Relaxed surfaces of Ba5Ti2Tc2O13 (Cmcm)

Miller indices refer to the conventional cell with roughly a = 5.7 Å, b = 37.4 Å, c = 5.7 Å. A slab's termination, or an adsorbate's site, needn't be the most stable one. Unless it was free, the lattice is the bulk crystal's, which may come from another functional.

A (010) slab (20 Ba, 52 O, 8 Tc and 8 Ti atoms), relaxed in r2SCAN:
88
Lattice="8.03 0 0 -0.0003 8.0385 0 0 0 31.9238" pbc="T T F"
O 1.003 1.004 7.914
O 5.018 5.023 7.914
O 5.018 1.004 7.977
Ba 3.01 3.014 8.023
Ba 7.025 3.014 8.021
O 1.003 5.023 7.977
Ba 3.01 7.033 8.021
Ba 7.025 7.033 8.023
Tc 1.003 1.004 9.903
O 3.028 1.004 9.894
Ti 5.018 1.004 9.868
O 7.008 1.004 9.894
O 1.003 3.031 9.896
O 5.018 2.996 9.896
Ti 1.003 5.023 9.868
O 2.993 5.024 9.894
Tc 5.018 5.023 9.903
O 7.043 5.023 9.894
O 1.003 7.015 9.896
O 5.018 7.05 9.896
O 5.018 1.004 11.928
O 1.003 5.023 11.928
O 1.003 1.004 11.97
Ba 3.011 3.014 11.968
Ba 7.026 3.014 11.969
O 5.018 5.023 11.97
Ba 3.01 7.033 11.969
Ba 7.025 7.033 11.968
O 2.993 1.004 13.95
Tc 5.018 1.004 13.947
O 7.044 1.004 13.95
Tc 1.003 5.023 13.947
O 3.029 5.023 13.95
O 7.007 5.023 13.95
Ti 1.003 1.004 13.951
O 1.003 2.994 13.951
O 5.018 3.033 13.951
Ti 5.018 5.023 13.951
O 5.018 7.013 13.951
O 1.003 7.053 13.951
O 1.003 1.004 15.938
O 5.018 5.023 15.938
O 5.018 1.004 15.985
Ba 3.011 3.014 15.962
Ba 7.026 3.014 15.962
O 1.003 5.023 15.985
Ba 3.01 7.033 15.962
Ba 7.025 7.033 15.962
Tc 1.003 1.004 17.977
O 3.029 1.004 17.974
Ti 5.018 1.004 17.973
O 7.008 1.004 17.974
O 1.003 3.033 17.973
O 5.018 2.994 17.973
Ti 1.003 5.023 17.973
O 2.993 5.023 17.974
Tc 5.018 5.023 17.977
O 7.044 5.023 17.974
O 1.003 7.013 17.973
O 5.018 7.052 17.973
O 1.003 1.004 19.995
O 5.018 1.004 19.954
Ba 3.011 3.014 19.955
Ba 7.026 3.013 19.955
O 1.003 5.023 19.954
O 5.018 5.023 19.995
Ba 3.011 7.033 19.955
Ba 7.026 7.033 19.955
O 2.993 1.004 22.03
Tc 5.018 1.004 22.021
O 7.043 1.004 22.03
O 1.004 2.996 22.028
O 5.018 3.031 22.028
Tc 1.003 5.023 22.021
O 3.028 5.023 22.03
O 7.008 5.024 22.03
O 5.018 7.015 22.028
O 1.003 7.051 22.028
Ti 1.003 1.004 22.056
Ti 5.018 5.023 22.056
O 1.003 1.004 23.947
Ba 3.011 3.013 23.903
Ba 7.026 3.014 23.901
O 5.018 5.023 23.947
Ba 3.011 7.033 23.901
Ba 7.026 7.033 23.903
O 5.018 1.004 24.01
O 1.003 5.023 24.01
